Relaxed surfaces of CrBeO4 (I-4)

Miller indices refer to the conventional cell with roughly a = 4.7 Å, c = 7.5 Å. A slab's termination, or an adsorbate's site, needn't be the most stable one. Unless it was free, the lattice is the bulk crystal's, which may come from another functional.

A (100) slab (5 Be, 5 Cr and 20 O atoms), relaxed in r2SCAN+rVV10:
30
Lattice="4.6682 0 0 0 7.4831 0 0 0 25.9791" pbc="T T F"
O 0.646 6.643 7.177
O 3.316 0.841 7.635
Cr 4.608 0 8.28
Be 2.409 1.594 8.614
O 1.003 1.118 8.936
O 2.969 2.803 9.413
O 4.048 6.526 9.512
O 1.251 4.74 10.041
Cr 2.385 3.741 10.642
Be 0.034 5.632 10.636
O 3.612 4.607 11.279
O 1.72 2.819 11.813
O 0.639 6.571 11.815
O 3.487 0.961 12.349
Cr 0 0.023 12.99
Be 2.334 1.885 12.99
O 1.181 0.961 13.63
O 2.948 2.819 14.166
O 4.029 6.571 14.164
O 1.056 4.607 14.7
Cr 2.284 3.741 15.337
Be 4.634 5.632 15.344
O 3.418 4.74 15.938
O 0.62 6.526 16.467
O 1.7 2.803 16.566
O 3.665 1.118 17.044
Be 2.259 1.594 17.365
Cr 0.061 0 17.699
O 1.352 0.841 18.344
O 4.022 6.643 18.802

A (112) slab (5 Be, 5 Cr and 20 O atoms), relaxed in r2SCAN+rVV10 with the first 12 atoms held:
30
Lattice="4.9895 0 0 0 6.6018 0 0 0 26.6708" pbc="T T F"
O 2.981 2.015 12.091
O 0.472 6.217 12.105
O 4.979 3.686 12.652
O 2.472 4.587 12.668
Cr 3.428 3.301 12.997
Be 0.933 4.951 12.997
O 3.278 2.916 14.58
O 0.797 5.316 14.566
O 2.796 0.385 15.127
O 0.288 1.286 15.143
Cr 1.244 0 15.473
Be 3.739 1.65 15.473
O 2.381 2.061 7.225
O 4.425 3.684 7.598
O 1.878 4.629 7.755
Cr 2.859 3.308 8.034
Be 0.441 4.609 8.262
O 0.12 5.378 9.574
O 2.766 2.964 9.653
O 2.177 0.4 10.188
O 4.686 1.327 10.232
Cr 0.628 0.025 10.526
Be 3.124 1.691 10.516
O 3.641 1.98 17.027
O 1.068 6.169 17.052
O 3.041 4.546 17.638
Be 1.542 4.795 17.641
O 0.581 3.682 18
Cr 3.964 3.221 18.071
O 3.604 2.758 19.515

A (100) slab (8 Be, 8 Cr and 32 O atoms), relaxed in r2SCAN+rVV10 with the first 16 atoms held:
48
Lattice="4.6682 0 0 0 7.4831 0 0 0 32.9814" pbc="T T F"
O 1.181 0.935 13.627
O 2.971 2.807 14.142
O 4.031 6.548 14.171
O 1.153 4.676 14.686
Cr 2.334 3.742 15.324
Be 0 5.612 15.324
O 3.515 4.676 15.961
O 1.697 2.807 16.505
O 0.637 6.548 16.476
O 3.487 0.935 17.02
Cr 0 0 17.658
Be 2.334 1.871 17.658
O 1.181 0.935 18.295
O 2.971 2.807 18.81
O 4.031 6.548 18.839
O 1.153 4.676 19.354
O 0.65 6.614 7.182
O 3.323 0.815 7.64
Cr 4.612 7.456 8.286
Be 2.414 1.567 8.618
O 1.009 1.089 8.942
O 2.971 2.779 9.413
O 4.05 6.499 9.516
O 1.248 4.711 10.043
Cr 2.384 3.714 10.643
Be 0.032 5.602 10.639
O 3.609 4.581 11.284
O 1.719 2.787 11.81
O 0.642 6.54 11.819
O 3.487 0.928 12.346
Be 2.341 1.863 12.993
Cr 0.002 7.48 12.989
Cr 2.332 3.738 19.993
Be 4.661 5.604 19.988
O 3.515 4.67 20.635
O 1.692 2.799 21.163
O 0.615 6.528 21.171
O 3.393 0.839 21.697
Be 2.302 1.861 22.343
Cr 4.619 7.455 22.338
O 1.087 0.969 22.939
O 2.952 2.758 23.465
O 4.031 6.52 23.568
O 1.325 4.83 24.039
Be 4.589 5.309 24.363
Cr 2.39 3.714 24.696
O 3.68 4.557 25.341
O 1.684 2.873 25.799
